Relaxed structures: R-3m CdCl2(0001) on F-43m ZnS(111)A

4 cells of CdCl2(0001) on 4 of ZnS(111)A, with [2-1-10] along [10-1]; the film is strained by −1.1% and −1.1% in the plane and +1.4% along its normal. The learned potential PET-MAD placed the film on the substrate, for up to three pairs of terminations. DFT then relaxed up to 6 Å on each side of the interface, with the rest of the substrate held and the rest of the film rigid, and the same atoms of each slab alone.

The interface (16 Cd, 32 Cl, 32 S and 32 Zn atoms), relaxed in r2SCAN+rVV10:
112
Lattice="7.595 0 0 -3.7975 6.5775 0 0 0 60.48" pbc="T T F"
Zn -0.002 6.574 7.121
S 1.969 1.057 7.939
S 5.622 1.058 7.931
S 3.798 4.388 7.854
S 0.003 4.468 7.952
Zn -0.002 2.191 8.523
Zn 3.796 2.352 8.835
Zn -2.036 5.405 8.84
Zn 2.04 5.409 8.837
S 0 2.194 10.93
S 3.797 2.2 11.133
S -1.904 5.479 11.139
S 1.905 5.481 11.135
Zn 0.001 0.033 11.849
Zn -1.873 3.274 11.848
Zn 1.873 3.276 11.847
Zn 3.798 0.003 11.855
S 0 0 14.174
S 3.798 0 14.174
S -1.899 3.289 14.174
S 1.899 3.289 14.174
Zn 1.899 1.096 14.949
Zn 5.696 1.096 14.949
Zn 0 4.385 14.949
Zn 3.797 4.385 14.949
S 1.899 1.096 17.275
S 5.696 1.096 17.275
S 0 4.385 17.275
S 3.797 4.385 17.275
Zn 0 2.192 18.05
Zn 3.797 2.192 18.05
Zn -1.899 5.481 18.05
Zn 1.899 5.481 18.05
S 0 2.192 20.376
S 3.797 2.192 20.376
S -1.899 5.481 20.376
S 1.899 5.481 20.376
Zn 0 0 21.151
Zn 3.798 0 21.151
Zn -1.899 3.289 21.151
Zn 1.899 3.289 21.151
S 0 0 23.476
S 3.798 0 23.476
S -1.899 3.289 23.476
S 1.899 3.289 23.476
Zn 1.899 1.096 24.251
Zn 5.696 1.096 24.251
Zn 0 4.385 24.251
Zn 3.797 4.385 24.251
S 1.894 1.091 26.57
S 5.7 1.091 26.57
S 0 4.383 26.591
S 3.797 4.388 26.57
Zn 3.797 2.19 27.297
Zn 0 2.173 27.393
Zn -1.914 5.487 27.393
Zn 1.913 5.487 27.393
S 0 2.027 29.719
S 3.797 2.189 29.672
S -2.04 5.559 29.719
S 2.039 5.559 29.719
Zn -1.784 3.352 29.861
Zn 1.784 3.352 29.861
Zn 0 6.442 29.861
Cl -0.002 0.006 32.834
Cl 3.796 0.018 32.834
Cl 1.908 3.288 32.834
Cl 5.683 3.288 32.834
Cd -0.002 2.179 34.272
Cd 3.796 2.198 34.32
Cd -1.918 5.497 34.271
Cd 1.914 5.497 34.271
Cl 1.897 1.102 35.749
Cl 5.695 1.102 35.749
Cl -0.002 4.391 35.702
Cl 3.796 4.391 35.749
Cl -0.003 2.2 38.696
Cl 3.794 2.2 38.696
Cl -1.902 5.488 38.696
Cl 1.896 5.488 38.696
Cd 1.896 1.103 40.159
Cd 5.693 1.103 40.159
Cd -0.003 4.392 40.159
Cd 3.794 4.392 40.159
Cl -0.003 0.007 41.622
Cl 3.794 0.007 41.622
Cl -1.902 3.296 41.622
Cl 1.896 3.296 41.622
Cl 1.896 1.104 44.57
Cl 5.693 1.104 44.57
Cl -0.003 4.392 44.57
Cl 3.794 4.392 44.57
Cd -0.003 0.007 46.032
Cd 3.794 0.007 46.032
Cd -1.902 3.296 46.032
Cd 1.896 3.296 46.032
Cl -0.003 2.2 47.495
Cl 3.794 2.2 47.495
Cl -1.902 5.489 47.495
Cl 1.896 5.489 47.495
Cl -0.004 0.006 50.45
Cl 3.794 0.006 50.45
Cl -1.902 3.294 50.45
Cl 1.895 3.294 50.45
Cd -0.003 2.198 51.907
Cd 3.795 2.198 51.907
Cd -1.902 5.486 51.907
Cd 1.896 5.486 51.907
Cl 1.896 1.1 53.372
Cl 5.694 1.1 53.372
Cl -0.002 4.389 53.372
Cl 3.795 4.389 53.372

The strained slab of R-3m CdCl2(0001) alone (16 Cd and 32 Cl atoms), relaxed in r2SCAN+rVV10:
48
Lattice="7.595 0 0 -3.7975 6.5775 0 0 0 33.6" pbc="T T F"
Cl 3.79 0.009 6.513
Cl 7.588 0.009 6.513
Cl 1.892 3.299 6.513
Cl 5.689 3.299 6.514
Cd -0.006 2.202 7.977
Cd 3.791 2.202 7.979
Cd -1.905 5.492 7.979
Cd 1.892 5.491 7.981
Cl 1.892 1.107 9.436
Cl 5.689 1.107 9.437
Cl -0.007 4.394 9.437
Cl 3.791 4.395 9.437
Cl -0.006 2.203 12.411
Cl 3.792 2.203 12.411
Cl -1.904 5.491 12.411
Cl 1.893 5.491 12.411
Cd 1.893 1.106 13.874
Cd 5.691 1.106 13.874
Cd -0.006 4.395 13.874
Cd 3.792 4.395 13.874
Cl -0.006 0.01 15.337
Cl 3.792 0.01 15.337
Cl -1.905 3.299 15.337
Cl 1.893 3.299 15.337
Cl 1.893 1.106 18.285
Cl 5.691 1.106 18.285
Cl -0.006 4.395 18.285
Cl 3.792 4.395 18.285
Cd -0.006 0.01 19.748
Cd 3.792 0.01 19.748
Cd -1.905 3.299 19.748
Cd 1.893 3.299 19.748
Cl -0.006 2.203 21.21
Cl 3.792 2.203 21.21
Cl -1.904 5.491 21.21
Cl 1.893 5.491 21.21
Cl 3.791 0.008 24.165
Cl 7.589 0.008 24.165
Cl 1.892 3.297 24.165
Cl 5.69 3.297 24.165
Cd -0.006 2.2 25.622
Cd 3.792 2.2 25.622
Cd -1.904 5.489 25.622
Cd 1.893 5.489 25.622
Cl 1.894 1.103 27.087
Cl 5.691 1.103 27.087
Cl -0.005 4.392 27.087
Cl 3.792 4.392 27.087

The interface (16 Cd, 32 Cl, 32 S and 32 Zn atoms), relaxed in r2SCAN+rVV10:
112
Lattice="7.595 0 0 -3.7975 6.5775 0 0 0 60.48" pbc="T T F"
S 1.9 1.062 6.579
S -0.032 4.409 6.582
S 3.834 4.409 6.58
Zn 0.385 2.419 7.513
Zn 3.415 2.419 7.511
Zn 1.9 5.043 7.512
Zn -1.897 5.488 7.454
S -0.017 2.185 9.777
S 3.81 2.186 9.776
S -1.898 5.483 9.799
S 1.898 5.5 9.776
Zn -1.901 3.311 10.556
Zn 1.896 3.291 10.568
Zn -3.78 6.568 10.556
Zn -0.018 6.57 10.555
S 0 0 12.885
S 3.798 0 12.885
S -1.899 3.289 12.885
S 1.899 3.289 12.885
Zn 1.899 1.096 13.66
Zn 5.696 1.096 13.66
Zn 0 4.385 13.66
Zn 3.797 4.385 13.66
S 1.899 1.096 15.985
S 5.696 1.096 15.985
S 0 4.385 15.985
S 3.797 4.385 15.985
Zn 0 2.192 16.76
Zn 3.797 2.192 16.76
Zn -1.899 5.481 16.76
Zn 1.899 5.481 16.76
S 0 2.192 19.086
S 3.797 2.192 19.086
S -1.899 5.481 19.086
S 1.899 5.481 19.086
Zn 0 0 19.861
Zn 3.798 0 19.861
Zn -1.899 3.289 19.861
Zn 1.899 3.289 19.861
S 0 0 22.187
S 3.798 0 22.187
S -1.899 3.289 22.187
S 1.899 3.289 22.187
Zn 1.899 1.096 22.962
Zn 5.696 1.096 22.962
Zn 0 4.385 22.962
Zn 3.797 4.385 22.962
S 0.003 4.387 25.245
S 1.968 1.136 25.301
S 5.635 1.136 25.301
S 3.802 4.312 25.3
Zn 0.004 2.18 25.938
Zn -1.908 5.491 25.938
Zn 1.916 5.491 25.937
Zn 3.802 2.195 26.422
S 0.009 2.192 28.244
S -1.894 5.488 28.244
S 1.912 5.487 28.242
Zn 0.009 0.004 28.487
S 3.806 2.197 28.891
Zn -1.665 3.423 29.349
Zn 1.686 3.421 29.348
Zn 0.01 6.325 29.347
S 0.012 4.391 30.759
Cl 0.072 0.028 33.267
Cl 3.869 0.098 33.376
Cl 2.029 3.284 33.374
Cl 5.7 3.279 33.384
Cd 0.071 2.221 34.753
Cd -1.828 5.509 34.755
Cd 1.971 5.511 34.756
Cd 3.866 2.22 34.941
Cl 0.072 4.412 36.215
Cl 1.92 1.097 36.267
Cl 5.817 1.096 36.268
Cl 3.867 4.471 36.269
Cl 0.079 2.223 39.219
Cl 3.876 2.223 39.219
Cl -1.82 5.511 39.219
Cl 1.978 5.511 39.219
Cd 1.978 1.127 40.682
Cd 5.775 1.127 40.682
Cd 0.079 4.415 40.682
Cd 3.876 4.415 40.682
Cl 0.079 0.03 42.144
Cl 3.876 0.03 42.144
Cl -1.82 3.319 42.144
Cl 1.978 3.319 42.144
Cl 1.978 1.127 45.092
Cl 5.775 1.127 45.092
Cl 0.079 4.415 45.092
Cl 3.876 4.415 45.092
Cd 0.079 0.03 46.555
Cd 3.876 0.03 46.555
Cd -1.82 3.319 46.555
Cd 1.978 3.319 46.555
Cl 0.079 2.223 48.018
Cl 3.876 2.223 48.018
Cl -1.82 5.512 48.018
Cl 1.978 5.512 48.018
Cl 0.078 0.029 50.972
Cl 3.876 0.029 50.972
Cl -1.821 3.317 50.972
Cl 1.977 3.317 50.972
Cd 0.079 2.221 52.43
Cd 3.877 2.221 52.43
Cd -1.82 5.509 52.43
Cd 1.978 5.509 52.43
Cl 1.978 1.123 53.894
Cl 5.776 1.123 53.894
Cl 0.08 4.412 53.894
Cl 3.877 4.412 53.894
